Relaxed surfaces of LaScO3 (Pnma)

Miller indices refer to the conventional cell with roughly a = 5.8 Å, b = 8.1 Å, c = 5.7 Å. A slab's termination, or an adsorbate's site, needn't be the most stable one. Unless it was free, the lattice is the bulk crystal's, which may come from another functional.

A (302) slab (28 La, 84 O and 28 Sc atoms), relaxed in r2SCAN:
140
Lattice="8.0971 0 0 0 20.604 0 0 0 26.8868" pbc="T T F"
O 1.143 18.962 7.71
Sc 8.074 17.419 7.971
O 7.757 15.449 8.098
O 0.443 4.653 8.402
O 3.541 4.651 8.394
La 1.997 6.736 8.36
O 6.264 17.98 8.388
La 6.061 3.119 8.649
O 5.936 13.219 8.578
Sc 8.012 13.553 8.715
O 2.003 9.055 8.816
Sc 3.94 13.198 8.835
O 2.016 13.804 8.831
O 4.574 1.417 8.931
O 7.599 1.509 8.97
La 1.992 3.048 8.978
La 6.154 20.093 9.272
O 4.094 7.33 9.529
O 8.012 7.346 9.538
Sc 0.055 9.394 9.529
Sc 3.93 9.347 9.566
O 3.8 11.44 9.634
O 0.138 11.499 9.55
La 2.153 19.321 9.606
La 5.962 15.954 9.832
O 6.042 9.58 9.876
O 0.541 17.425 9.937
O 3.61 17.271 9.984
O 6.057 4.817 10.2
Sc 4.058 5.384 10.267
Sc 8.047 5.398 10.273
O 2.039 1.033 10.465
O 2.004 5.803 10.541
O 4.272 14.262 10.499
La 2.014 15.574 10.472
O 7.673 14.187 10.584
La 6.112 11.853 10.763
Sc 0.061 1.412 11.037
Sc 4.022 1.394 11.011
O 3.608 3.433 10.992
O 0.441 3.457 11.017
O 4.511 19.953 11.019
O 7.671 19.983 11.069
La 1.912 11.589 11.213
O 6.081 1.784 11.428
O 0.436 9.422 11.509
O 3.541 9.377 11.528
La 6.046 7.809 11.59
O 6.1 17.449 11.686
Sc 4.075 18.025 11.84
Sc 0.01 18.066 11.855
La 1.987 7.61 12.139
O 2.043 18.605 12.084
O 4.44 6.129 12.194
O 7.655 6.152 12.202
O 1.995 13.726 12.192
La 6.068 3.912 12.532
Sc 4.029 14.081 12.624
Sc 8.06 14.099 12.627
O 0.404 16.154 12.634
O 4.484 12.032 12.68
O 7.661 12.024 12.668
O 3.664 16.139 12.675
La 2.027 3.616 12.832
O 0.455 1.414 13.104
O 3.651 1.39 13.099
O 6.044 14.422 13.1
La 6.081 20.513 13.164
O 6.046 9.496 13.262
Sc 4.019 10.12 13.423
Sc 8.068 10.089 13.464
O 1.997 10.713 13.625
La 2.033 20.3 13.723
O 1.996 5.788 13.787
O 4.504 18.796 13.783
O 7.699 18.819 13.788
La 6.075 16.594 14.055
O 7.713 4.07 14.212
O 0.436 8.177 14.207
O 3.613 8.185 14.219
O 4.453 4.056 14.253
Sc 4.012 6.11 14.26
Sc 8.078 6.128 14.263
La 2.02 16.298 14.355
O 6.044 6.484 14.695
La 6.036 12.599 14.748
O 0.392 14.081 14.693
O 3.606 14.057 14.685
O 6.091 1.605 14.802
Sc 4.059 2.143 15.032
Sc 0.027 2.184 15.046
O 2.051 2.76 15.201
La 1.997 12.401 15.297
O 4.485 10.788 15.377
O 7.59 10.833 15.359
O 2.033 18.425 15.459
La 5.96 8.62 15.674
O 3.623 0.226 15.818
O 0.462 0.257 15.868
O 4.489 16.753 15.87
O 7.656 16.776 15.895
Sc 4.109 18.797 15.85
Sc 8.071 18.815 15.876
La 2.063 8.356 16.123
O 3.624 6.022 16.303
O 6.053 14.407 16.346
La 6.063 4.635 16.415
O 0.223 5.948 16.388
O 6.087 19.177 16.422
Sc 0.009 14.825 16.619
Sc 3.998 14.811 16.614
O 2.008 15.393 16.687
O 7.658 2.938 16.903
O 4.59 2.784 16.95
O 1.994 10.63 17.011
La 1.914 4.255 17.055
La 6.201 0.888 17.28
O 4.186 8.711 17.336
O 7.849 8.77 17.253
Sc 7.979 10.862 17.321
O 3.964 12.863 17.349
Sc 4.104 10.815 17.358
O 0.045 12.879 17.358
La 2.106 0.116 17.615
La 6.04 17.162 17.909
O 3.55 18.7 17.917
O 0.526 18.792 17.956
O 6.065 6.405 18.056
Sc 7.988 7.011 18.052
O 6.051 11.155 18.071
Sc 3.963 6.657 18.172
La 2.012 17.091 18.237
O 1.888 6.991 18.308
O 2.215 2.23 18.499
La 6.046 13.473 18.526
O 4.491 15.556 18.485
O 7.59 15.558 18.493
O 3.708 4.76 18.789
Sc 4.025 2.79 18.916
O 5.192 1.247 19.177

A (140) slab (24 La, 72 O and 24 Sc atoms), relaxed in r2SCAN:
120
Lattice="5.6779 0 0 0 24.5574 0 0 0 26.4851" pbc="T T F"
O 3.704 24.389 7.895
O 1.858 12.232 7.995
O 1.031 2.597 8.108
O 3.281 7.956 8.095
O 4.781 14.706 8.1
O 2.403 20.231 8.07
Sc 2.684 1.512 8.174
Sc 3.003 13.841 8.235
La 5.478 7.918 8.336
La 0.219 19.831 8.332
O 4.426 17.938 8.796
O 5.188 10.148 8.942
La 2.827 22.484 8.892
O 4.103 2.567 8.988
Sc 5.628 4.032 8.99
Sc 5.647 16.319 8.996
O 0.527 22.624 8.983
O 0.934 5.92 9.089
La 2.838 10.406 9.096
O 1.722 15.079 9.061
La 5.422 0.536 9.635
Sc 2.71 6.82 9.736
La 0.25 13.106 9.716
O 1.31 17.893 9.696
Sc 2.996 19.111 9.749
O 4 5.198 9.781
O 3.597 12.871 9.898
O 2.101 0.81 9.965
O 4.512 20.487 9.999
O 1.603 8.585 10.198
O 4.48 7.905 10.64
O 5.153 15.676 10.814
O 1.6 20.545 10.766
O 4.005 23.214 10.835
La 2.873 3.364 10.915
O 0.496 3.639 10.877
Sc 0.023 9.686 10.933
Sc 0.008 21.975 10.893
O 1.26 11.36 11
La 2.778 16.003 11.028
O 4.449 1.379 11.742
La 5.555 6.005 11.651
O 4 10.601 11.665
O 3.434 18.302 11.704
Sc 2.786 0.087 11.821
O 2.261 6.309 11.828
Sc 2.9 12.36 11.839
La 0.124 18.721 11.851
O 1.208 23.293 11.889
O 1.715 14.104 11.982
La 2.885 8.678 12.616
O 4.513 13.346 12.738
O 5.123 21.02 12.702
La 2.794 21.415 12.739
O 1.626 1.507 12.822
Sc 5.643 2.767 12.766
O 4.051 4.117 12.82
Sc 0.035 15.034 12.752
O 0.576 9.149 12.871
O 1.211 16.826 12.914
O 4.05 16.071 13.571
O 3.415 23.748 13.614
O 1.213 4.223 13.665
Sc 2.804 5.573 13.719
O 4.465 6.834 13.663
La 5.633 11.482 13.746
Sc 2.874 17.863 13.734
O 1.674 19.551 13.747
O 2.284 11.878 13.783
La 0.046 24.22 13.869
O 4.554 18.793 14.504
O 4.047 9.604 14.596
La 2.963 14.176 14.634
Sc 0.061 20.537 14.646
O 5.1 2.031 14.657
O 1.61 6.961 14.743
Sc 5.625 8.253 14.664
La 2.716 2.335 14.834
O 0.595 14.596 14.781
O 1.161 22.297 14.82
La 5.617 16.895 15.457
O 4.099 21.537 15.485
O 3.335 4.701 15.608
La 0.034 4.976 15.57
Sc 2.846 10.922 15.592
Sc 2.862 23.212 15.552
O 1.166 9.684 15.65
O 4.438 12.353 15.719
O 2.314 17.221 15.671
O 1.641 0.435 15.845
O 4.442 24.313 16.287
O 4.939 7.53 16.521
O 1.674 12.41 16.486
O 0.758 20.026 16.587
Sc 5.549 1.52 16.749
O 1.161 3.142 16.704
Sc 0.157 13.786 16.736
O 4.149 15.005 16.789
La 3.089 19.792 16.769
La 2.583 7.805 16.851
O 3.773 2.42 17.396
O 4.561 17.818 17.424
La 5.677 22.491 17.389
Sc 2.789 4.308 17.495
O 1.264 5.773 17.497
O 3.366 10.273 17.502
Sc 2.808 16.579 17.489
O 2.349 22.75 17.543
La 5.666 10.414 17.593
O 1.587 14.96 17.689
La 2.639 0.422 18.149
La 3.058 13.067 18.153
Sc 0.164 19.056 18.25
Sc 5.523 6.828 18.311
O 0.442 0.384 18.39
O 3.87 5.743 18.377
O 5.242 12.666 18.415
O 1.942 18.192 18.385
O 4.697 20.666 18.491
O 0.865 8.509 18.59

A (312) slab (28 La, 84 O and 28 Sc atoms), relaxed in r2SCAN with the first 59 atoms held:
140
Lattice="11.4628 0 0 2.836 14.8347 0 0 0 27.8663" pbc="T T F"
O 4.003 5.411 11.74
La 11.62 13.29 11.824
O 10.402 8.404 11.926
O 7.425 8.914 11.909
O 9.922 5.521 12.041
O 6.946 6.03 12.025
Sc 2.942 7.217 11.975
Sc 8.674 7.217 11.975
La 5.728 1.145 12.126
O 1.882 9.023 12.211
O 8.13 1.213 12.377
La 0.254 1.295 12.539
O 2.925 1.718 12.521
O 4.682 8.212 12.645
Sc 5.814 9.974 12.759
Sc 11.545 9.974 12.759
O 6.946 11.736 12.873
O 5.867 3.395 12.997
La 8.538 3.818 12.978
O 12.125 3.9 13.141
O 9.746 10.924 13.307
La 3.064 3.968 13.391
Sc 2.954 12.73 13.542
Sc 8.686 12.73 13.542
O 4.682 13.917 13.493
O 13.168 14.427 13.476
O 4.203 11.034 13.608
O 12.689 11.543 13.592
La 11.471 6.658 13.693
O 7.625 14.536 13.778
O 2.411 6.726 13.944
La 5.997 6.808 14.106
O 8.669 7.231 14.088
O 10.425 13.725 14.212
Sc 2.99 0.652 14.326
Sc 8.721 0.652 14.326
O 9.853 2.414 14.44
La 2.818 9.331 14.545
O 11.61 8.908 14.564
O 6.405 9.413 14.708
O 1.19 1.603 14.874
O 4.613 5.105 15.043
La 8.807 9.481 14.958
Sc 5.861 3.409 15.109
Sc 11.593 3.409 15.109
O 7.589 4.596 15.06
O 7.11 1.712 15.175
O 4.133 2.221 15.159
O 10.532 5.214 15.345
La 5.751 12.171 15.26
O 8.154 12.239 15.511
La 11.74 12.321 15.673
O 2.949 12.744 15.655
O 1.87 4.403 15.779
Sc 3.002 6.165 15.893
Sc 8.733 6.165 15.893
O 4.133 7.927 16.007
La 5.726 0.009 16.112
O 5.89 14.421 16.131
O 11.078 0.165 7.898
La 11.612 14.483 8.095
O 9.128 2.338 8.513
O 10.177 12.774 8.661
La 11.358 2.256 8.793
O 12.982 12.459 8.852
O 12.647 9.432 9.005
Sc 11.423 11.058 8.974
La 8.527 4.965 9.145
O 9.911 9.718 9.145
O 10.795 5.061 9.196
O 5.712 5.57 9.428
La 3.313 5.188 9.567
Sc 2.769 13.881 9.599
O 7.122 0.523 9.7
La 11.117 7.818 9.735
Sc 8.652 13.726 9.715
O 8.585 7.084 9.88
O 7.375 12.206 9.868
O 1.714 3.431 10.038
O 3.589 7.576 10.039
O 9.819 0.026 10.312
O 1.254 0.566 10.291
La 5.885 7.787 10.346
Sc 8.572 1.749 10.418
O 4.477 3.079 10.4
O 4.232 0.111 10.459
Sc 2.978 1.735 10.508
La 2.831 10.308 10.465
O 7.626 3.548 10.732
O 5.147 10.338 10.794
La 8.749 10.635 10.9
O 11.451 11.112 11.007
O 10.453 2.717 11.051
Sc 11.542 4.55 11.084
Sc 5.825 4.44 11.18
O 1.247 6.215 11.23
O 3.149 12.684 11.273
La 5.697 12.975 11.304
O 9.253 13.29 11.608
O 9.27 0.238 16.265
O 6.919 7.081 16.35
Sc 11.567 8.919 16.568
O 10.283 10.564 16.608
La 3.024 14.825 16.608
O 10.054 7.587 16.684
Sc 5.916 8.898 16.672
O 13.234 10.136 16.67
La 8.628 2.856 16.847
O 4.749 10.66 16.806
O 12.841 7.232 16.915
O 11.082 3.129 17.142
La 3.161 2.996 17.163
O 5.968 3.478 17.22
O 7.418 10.18 17.393
Sc 8.723 11.766 17.381
O 9.997 13.42 17.359
La 11.309 5.579 17.608
Sc 2.903 11.658 17.614
O 8.76 5.085 17.697
O 3.663 5.52 17.792
O 12.815 12.956 17.828
O 4.559 1.087 18.09
O 1.772 1.268 18.143
La 6.07 5.797 18.082
Sc 5.924 14.387 18.13
O 4.409 13.089 18.193
Sc 11.619 14.561 18.156
O 7.21 12.827 18.389
O 7.553 1.446 18.47
O 5.457 8.133 18.544
La 3.137 8.304 18.52
O 10.391 0.916 18.716
Sc 11.744 2.312 18.84
Sc 5.835 2.349 18.865
La 5.691 11.05 18.932
O 1.356 4.066 19.145
O 3.471 10.518 19.2
O 4.833 3.919 19.71
Sc 3.065 5.029 19.682
O 2.724 6.814 20.155

A (302) slab (28 La, 84 O and 28 Sc atoms), relaxed in r2SCAN with the first 52 atoms held:
140
Lattice="8.0971 0 0 0 20.604 0 0 0 26.6781" pbc="T T F"
O 6.073 1.788 11.514
O 0.422 9.382 11.521
O 3.627 9.382 11.521
La 6.073 7.85 11.601
O 6.073 17.495 11.687
Sc 0 18.06 11.846
Sc 4.049 18.06 11.846
O 2.024 18.624 12.005
La 2.024 7.666 12.092
O 4.471 6.133 12.172
O 7.675 6.133 12.172
O 2.024 13.727 12.178
La 6.073 3.975 12.469
Sc 0 14.082 12.645
Sc 4.049 14.082 12.645
O 0.422 16.136 12.612
O 3.627 16.136 12.612
O 4.471 12.028 12.678
O 7.675 12.028 12.678
La 2.024 3.586 12.82
O 0.422 1.427 13.118
O 3.627 1.427 13.118
O 6.073 14.437 13.111
La 6.073 20.499 13.198
O 6.073 9.54 13.284
Sc 0 10.105 13.443
Sc 4.049 10.105 13.443
O 2.024 10.669 13.602
La 2.024 20.315 13.689
O 2.024 5.772 13.775
O 4.471 18.783 13.769
O 7.675 18.783 13.769
La 6.073 16.624 14.066
Sc 0 6.127 14.242
Sc 4.049 6.127 14.242
O 0.422 8.181 14.209
O 3.627 8.181 14.209
O 4.471 4.073 14.275
O 7.675 4.073 14.275
La 2.024 16.235 14.418
O 6.073 6.482 14.709
O 0.422 14.076 14.715
O 3.627 14.076 14.715
La 6.073 12.544 14.795
O 6.073 1.585 14.882
Sc 0 2.15 15.041
Sc 4.049 2.15 15.041
O 2.024 2.714 15.2
La 2.024 12.36 15.286
O 4.471 10.828 15.366
O 7.675 10.828 15.366
O 2.024 18.421 15.373
O 0.278 19.24 7.986
O 3.771 19.24 7.986
O 0.11 15.341 8.138
O 3.939 15.341 8.138
Sc 4.168 17.331 8.084
Sc 7.978 17.331 8.084
La 2.024 6.756 8.341
O 0.472 4.641 8.385
O 3.577 4.641 8.385
La 6.073 3.18 8.539
O 6.073 17.552 8.473
O 6.073 13.217 8.666
Sc 0.011 13.416 8.711
Sc 4.037 13.416 8.711
O 2.024 9.053 8.849
O 4.589 1.56 8.986
O 7.556 1.56 8.986
La 2.024 3.051 8.997
La 6.073 20.058 9.11
O 2.024 13.399 9.194
O 4.109 7.323 9.491
O 8.036 7.323 9.491
Sc 0.067 9.372 9.528
Sc 3.982 9.372 9.528
O 0.108 11.415 9.509
O 3.941 11.415 9.509
La 2.024 19.5 9.516
O 6.073 9.507 9.887
O 0.516 17.347 9.962
O 3.533 17.347 9.962
La 6.073 15.643 10.095
O 6.073 4.824 10.159
Sc 4.076 5.4 10.237
Sc 8.07 5.4 10.237
La 2.024 15.497 10.356
O 2.024 1.098 10.513
O 2.024 5.831 10.526
O 4.393 14.094 10.62
O 7.753 14.094 10.62
La 6.073 11.838 10.726
Sc 4.066 1.412 11.007
Sc 8.08 1.412 11.007
O 0.424 3.477 11.049
O 3.625 3.477 11.049
La 2.024 11.695 10.999
O 4.54 19.994 11.074
O 7.606 19.994 11.074
La 6.073 8.634 15.604
Sc 4.08 18.814 15.849
Sc 8.066 18.814 15.849
O 0.386 0.245 15.864
O 3.663 0.245 15.864
O 4.489 16.763 15.935
O 7.656 16.763 15.935
La 2.024 8.388 16.009
La 6.073 4.58 16.367
O 0.268 5.927 16.408
O 3.78 5.927 16.408
O 6.073 14.364 16.392
O 6.073 19.229 16.394
Sc 0.036 14.793 16.645
Sc 4.013 14.793 16.645
O 2.024 15.391 16.751
O 4.586 2.783 16.94
O 7.56 2.783 16.94
O 2.024 10.57 17.016
La 6.073 0.959 17.12
La 2.024 4.014 17.141
O 4.224 8.691 17.292
O 7.922 8.691 17.292
Sc 4.131 10.838 17.347
Sc 8.015 10.838 17.347
O 0.086 12.842 17.393
O 3.963 12.842 17.393
La 2.024 0.246 17.611
La 6.073 17.142 17.887
O 6.073 11.115 18.035
O 0.49 18.775 17.957
O 3.558 18.775 17.957
Sc 4.072 6.889 18.071
Sc 8.073 6.889 18.071
O 6.073 6.302 18.211
La 2.024 17.154 18.234
O 2.024 2.252 18.443
O 2.024 6.724 18.457
O 4.56 15.515 18.522
O 7.586 15.515 18.522
La 6.073 13.486 18.564

A (301) slab (24 La, 72 O and 24 Sc atoms), relaxed in r2SCAN with the first 53 atoms held:
120
Lattice="8.0971 0 0 0 17.9928 0 0 0 27.3106" pbc="T T F"
Sc 0 3.508 11.481
Sc 4.049 3.508 11.481
O 6.073 11.918 11.478
Sc 0 12.505 11.481
Sc 4.049 12.505 11.481
O 2.024 13.091 11.484
O 0.422 16.671 11.649
O 3.627 16.671 11.649
O 6.073 3.975 11.836
O 4.471 1.537 12.06
O 7.675 1.537 12.06
La 6.073 15.216 12.135
La 6.073 6.337 12.174
La 2.024 6.055 12.617
O 0.422 10.854 12.731
O 3.627 10.854 12.731
La 2.024 15.169 12.657
O 2.024 8.417 12.955
O 4.471 13.713 13.142
O 7.675 13.713 13.142
O 2.024 0.473 13.313
Sc 0 8.883 13.31
Sc 4.049 8.883 13.31
O 6.073 17.294 13.307
Sc 0 17.88 13.31
Sc 4.049 17.88 13.31
O 0.422 4.053 13.478
O 3.627 4.053 13.478
O 6.073 9.35 13.665
O 4.471 6.912 13.889
O 7.675 6.912 13.889
La 6.073 2.598 13.964
La 6.073 11.712 14.004
La 2.024 11.43 14.446
La 2.024 2.551 14.486
O 0.422 16.23 14.56
O 3.627 16.23 14.56
O 2.024 13.792 14.784
O 4.471 1.096 14.971
O 7.675 1.096 14.971
O 6.073 4.676 15.136
Sc 0 5.262 15.139
Sc 4.049 5.262 15.139
O 2.024 5.849 15.142
Sc 0 14.259 15.139
Sc 4.049 14.259 15.139
O 0.422 9.429 15.307
O 3.627 9.429 15.307
O 6.073 14.725 15.494
O 4.471 12.288 15.718
O 7.675 12.288 15.718
La 6.073 7.973 15.793
La 6.073 17.087 15.833
O 6.073 1.864 7.543
O 2.024 2.295 7.726
Sc 0.007 1.718 8.001
Sc 4.042 1.718 8.001
O 0.121 5.588 8.161
O 3.927 5.588 8.161
La 6.073 4.611 8.507
La 2.024 4.413 8.882
O 2.024 15.655 9.147
O 0.181 0.189 9.183
O 3.868 0.189 9.183
La 2.024 13.232 9.225
O 4.391 2.988 9.449
O 7.754 2.988 9.449
O 6.073 6.732 9.616
Sc 0.088 6.974 9.646
Sc 3.961 6.974 9.646
O 2.024 7.653 9.622
Sc 0.08 16.098 9.74
Sc 3.968 16.098 9.74
O 0.458 11.304 9.847
O 3.59 11.304 9.847
O 6.073 16.488 10
O 4.174 14.185 10.209
O 7.972 14.185 10.209
La 6.073 0.836 10.41
La 6.073 9.954 10.447
La 2.024 0.71 10.84
La 2.024 9.804 10.825
O 0.359 5.51 10.96
O 3.69 5.51 10.96
O 2.024 3.052 11.086
O 4.457 8.43 11.175
O 7.689 8.43 11.175
O 0.429 3.59 16.326
O 3.62 3.59 16.326
La 2.024 7.978 16.39
La 2.024 16.726 16.548
O 2.024 1.308 16.762
O 4.46 6.515 16.75
O 7.685 6.515 16.75
O 6.073 10.144 16.803
Sc 4.103 1.5 16.898
Sc 8.043 1.5 16.898
O 2.024 11.187 16.896
Sc 0.02 10.631 16.993
Sc 4.029 10.631 16.993
O 0.507 14.607 17.156
O 3.541 14.607 17.156
O 4.227 17.576 17.229
O 7.918 17.576 17.229
O 6.073 2.104 17.323
La 6.073 13.241 17.563
La 6.073 4.378 17.719
La 2.024 4.401 18.034
La 2.024 13.236 18.007
O 0.062 8.942 18.191
O 3.986 8.942 18.191
O 2.024 6.736 18.435
O 4.556 11.823 18.58
O 7.589 11.823 18.58
Sc 4.146 6.921 18.714
Sc 8 6.921 18.714
O 4.15 4.909 18.991
O 7.996 4.909 18.991
La 6.073 9.813 19.166
O 6.073 7.429 19.294

A (201) slab (16 La, 48 O and 16 Sc atoms), relaxed in r2SCAN with the first 34 atoms held:
80
Lattice="8.0971 0 0 0 12.7495 0 0 0 25.8534" pbc="T T F"
O 0.422 10.368 11.252
O 3.627 10.368 11.252
O 2.024 2.012 11.36
O 0.422 4.456 11.489
O 3.627 4.456 11.489
La 6.073 8.858 11.524
Sc 0 2.422 11.779
Sc 4.049 2.422 11.779
La 2.024 8.737 12.034
O 4.471 0.389 12.069
O 7.675 0.389 12.069
O 6.073 2.833 12.197
O 4.471 7.227 12.305
O 7.675 7.227 12.305
La 6.073 5.122 12.871
O 6.073 10.746 12.982
Sc 0 11.326 13.07
Sc 4.049 11.326 13.07
O 2.024 11.905 13.157
La 2.024 4.78 13.268
O 0.422 2.675 13.834
O 3.627 2.675 13.834
O 2.024 7.069 13.942
La 6.073 1.165 14.105
O 0.422 9.513 14.07
O 3.627 9.513 14.07
Sc 0 7.48 14.36
Sc 4.049 7.48 14.36
La 2.024 1.044 14.615
O 4.471 5.446 14.65
O 7.675 5.446 14.65
O 6.073 7.89 14.779
O 4.471 12.284 14.887
O 7.675 12.284 14.887
O 6.073 1.47 7.623
O 2.024 1.759 7.908
Sc 0.021 1.195 8.083
Sc 4.027 1.195 8.083
La 2.024 7.367 8.413
O 2.024 9.766 8.61
O 0.372 5.269 8.688
O 3.677 5.269 8.688
La 6.073 3.925 8.982
O 0.151 12.255 9.052
O 3.898 12.255 9.052
Sc 0.086 10.106 9.286
Sc 3.963 10.106 9.286
La 2.024 3.773 9.485
O 4.105 8.12 9.472
O 8.041 8.12 9.472
O 4.387 2.324 9.644
O 7.759 2.324 9.644
O 6.073 10.398 9.575
O 6.073 5.676 10.411
La 6.073 12.648 10.378
Sc 4.079 6.254 10.494
Sc 8.067 6.254 10.494
O 2.024 6.709 10.61
La 2.024 12.513 10.773
O 6.073 3.163 15.402
O 2.024 4.219 15.644
La 6.073 10.144 15.648
Sc 0.031 3.623 15.689
Sc 4.017 3.623 15.689
La 2.024 9.758 16.094
O 0.497 7.557 16.4
O 3.551 7.557 16.4
O 2.024 12.298 16.518
O 0.076 1.806 16.616
O 3.973 1.806 16.616
La 6.073 6.111 16.607
Sc 4.088 12.474 16.867
Sc 8.057 12.474 16.867
La 2.024 6.079 17.043
O 4.196 10.49 16.969
O 7.949 10.49 16.969
O 4.54 4.595 17.412
O 7.605 4.595 17.412
O 6.073 0.167 17.478
La 6.073 2.476 17.702

A (141) slab (24 La, 72 O and 24 Sc atoms), relaxed in r2SCAN with the first 50 atoms held:
120
Lattice="8.1137 0 0 -0.334 18.1323 0 0 0 28.0802" pbc="T T F"
O 3.727 1.613 11.851
O 6.093 3.472 11.867
O 0.247 10.679 11.851
La 5.738 15.6 12.13
La 1.594 15.52 12.169
La 6.182 6.135 12.328
La 2.212 6.215 12.289
O 6.161 0.131 12.591
O 0.414 1.989 12.607
O 3.56 11.056 12.606
O 0.256 4.992 12.899
O 1.953 8.532 12.923
O 4.412 13.825 13.015
Sc -0.084 9.053 13.134
Sc 3.973 9.053 13.134
Sc -0.251 18.119 13.134
Sc 3.806 18.119 13.134
O 3.535 4.281 13.254
O 5.994 9.574 13.346
O 7.691 13.114 13.37
O 4.387 7.049 13.663
O 7.533 16.116 13.662
O 1.786 17.975 13.678
La 1.765 11.97 13.941
La 5.735 11.891 13.98
La 2.209 2.506 14.139
La 6.352 2.585 14.1
O 7.7 7.427 14.417
O 1.853 14.634 14.402
O 4.22 16.492 14.418
O 4.397 1.362 14.71
O 6.093 4.903 14.734
O 0.438 10.196 14.826
Sc 0 5.424 14.946
Sc 4.057 5.424 14.946
Sc -0.167 14.49 14.946
Sc 3.89 14.49 14.946
O 7.675 0.652 15.065
O 2.02 5.945 15.157
O 3.717 9.485 15.181
O 0.414 3.42 15.474
O 3.56 12.487 15.474
O 5.926 14.346 15.489
La 1.761 8.262 15.792
La 5.905 8.341 15.752
La 2.045 17.089 15.911
La 6.015 17.009 15.951
O 3.727 3.798 16.229
O 5.994 11.005 16.213
O 0.247 12.863 16.229
O 7.699 14.803 8.044
La 6.173 13.44 8.836
La 1.808 13.513 8.912
O 5.931 7.65 9.106
O 0.105 9.241 9.202
O 3.901 0.315 9.258
O -0.014 12.247 9.343
O 3.237 11.664 9.526
O 1.814 15.814 9.496
Sc -0.272 16.163 9.511
Sc -0.119 7.207 9.579
Sc 3.749 16.511 9.622
Sc 4.115 7.159 9.713
O 7.884 2.061 9.804
O 4.231 14.346 9.838
O 5.87 16.764 9.764
O 2.047 7.318 9.855
O 7.642 5.417 10.297
La 5.999 0.973 10.392
La 1.914 1.19 10.368
La 6.32 9.738 10.357
La 1.952 9.78 10.403
O 2.102 3.576 10.817
O 7.502 14.649 10.785
O 4.254 5.632 10.923
O 4.226 8.639 11.035
O 5.897 12.19 11.035
Sc 0.014 3.682 11.13
Sc 3.885 12.624 11.244
O 0.236 17.438 11.164
Sc -0.207 12.608 11.374
O 1.826 13.247 11.424
Sc 4.019 3.642 11.463
O 7.538 7.922 11.481
O 3.58 16.697 11.608
O 0.059 15.912 16.473
O 4.549 6.555 16.599
Sc -0.046 10.834 16.617
O 2.147 1.23 16.656
Sc 4.18 1.868 16.707
Sc 0.089 1.853 16.836
Sc 3.959 10.795 16.95
O 3.403 15.171 16.916
O 6.19 2.286 17.045
O 7.861 5.837 17.046
O 7.833 8.845 17.157
O 1.872 10.901 17.263
O 4.251 17.96 17.295
La 2.021 4.697 17.678
La 5.767 4.739 17.723
La 2.06 13.286 17.712
La 6.088 13.503 17.688
O 4.445 9.06 17.783
O 7.856 0.13 18.242
O 1.927 7.158 18.225
O 4.203 12.416 18.276
O 5.883 15.845 18.316
Sc 7.972 7.318 18.367
Sc 4.092 7.27 18.501
Sc -0.11 16.098 18.458
O 0.737 2.813 18.554
Sc 3.912 16.445 18.569
O 1.826 16.795 18.584
O 3.987 2.229 18.737
O 0.073 14.162 18.822
O 3.868 5.236 18.879
O 6.157 6.827 18.974
La 2.166 0.964 19.168
La 5.914 1.037 19.244
O 4.054 17.806 20.037

A (131) slab (20 La, 60 O and 20 Sc atoms), relaxed in r2SCAN with the first 41 atoms held:
100
Lattice="8.1137 0 0 3.8063 14.6159 0 0 0 28.0608" pbc="T T F"
O 5.926 12.939 11.817
Sc 3.89 13.482 11.962
Sc 7.947 13.482 11.962
O 9.967 14.025 12.108
O 4.23 9.423 12.232
O 4.387 6.408 12.314
La 1.932 1.861 12.401
La 5.902 1.787 12.45
O 2.02 4.562 12.529
O 7.508 8.762 12.672
O 8.36 11.56 12.735
Sc 4.057 4.486 13.086
Sc 8.114 4.486 13.086
O 3.56 12.028 13.437
O 0.605 0.21 13.5
O 6.093 4.41 13.643
La 2.212 7.184 13.722
La 6.182 7.11 13.771
O 3.727 2.564 13.858
O 7.691 14.164 13.94
O 10.067 9.562 14.064
Sc 3.973 10.105 14.209
Sc 8.03 10.105 14.209
O 5.994 10.649 14.355
O 8.37 6.046 14.479
O 8.527 3.031 14.561
La 9.878 13.1 14.648
La 5.735 13.027 14.697
O 6.161 1.185 14.776
O 3.535 5.385 14.919
O 4.387 8.183 14.982
Sc 4.14 1.109 15.333
Sc 8.197 1.109 15.333
O 7.7 8.651 15.684
O 8.552 11.449 15.747
O 2.12 1.033 15.89
La 2.209 3.734 16.018
La 6.352 3.807 15.969
O 11.673 13.803 16.105
O 3.717 10.788 16.187
O 6.093 6.185 16.311
O 3.966 13.406 8.097
O 9.893 11.62 8.162
O 3.952 0.499 8.47
Sc 3.781 11.384 8.613
Sc 8.081 11.214 8.785
O 5.99 11.454 8.88
La 10.08 14.015 9.131
La 5.914 13.906 9.237
O 7.939 4.383 9.258
O 3.806 6.127 9.499
O 3.668 9.618 9.621
O 6.153 1.828 9.71
Sc 4.067 2.002 9.703
Sc 8.075 2.461 9.823
O 2.09 2.701 9.925
O 8.211 12.728 10.045
O 8.204 9.803 10.133
La 1.915 5.105 10.229
La 5.931 5.286 10.219
O 6.065 7.751 10.348
O 3.439 12.164 10.481
O 0.433 0.435 10.563
Sc 4.006 7.867 10.577
Sc 7.977 7.919 10.971
La 5.998 10.576 11.241
O 3.793 0.818 11.306
O 4.555 3.603 11.252
O 10.048 7.715 11.309
La 10.218 10.457 11.424
O 7.718 5.994 11.723
O 7.871 2.942 11.767
Sc 8.131 6.769 16.357
Sc 4.059 6.776 16.471
O 4.37 2.692 16.72
O 2.033 7.273 16.668
La 5.96 9.678 16.93
La 9.799 9.693 16.898
O 8.249 14.255 16.869
O 7.688 2.008 17.24
O 8.532 4.841 17.238
O 5.964 12.397 17.261
Sc 8.052 12.236 17.503
Sc 3.886 12.52 17.564
O 3.718 5.283 18.148
O 4.716 7.992 18.063
O 7.898 10.355 18.098
O 10.03 12.396 18.074
La 6.264 0.337 18.242
La 2.287 0.486 18.177
O 7.925 7.382 18.351
O 2.065 2.888 18.523
Sc 4.177 3.18 18.637
Sc 8.207 3.503 18.698
O 6.12 3.859 18.685
La 6.114 6.216 18.935
O 4.135 14.094 18.86
La 1.743 6.296 19.008
O 4.365 1.293 19.276
O 8.363 5.037 19.984
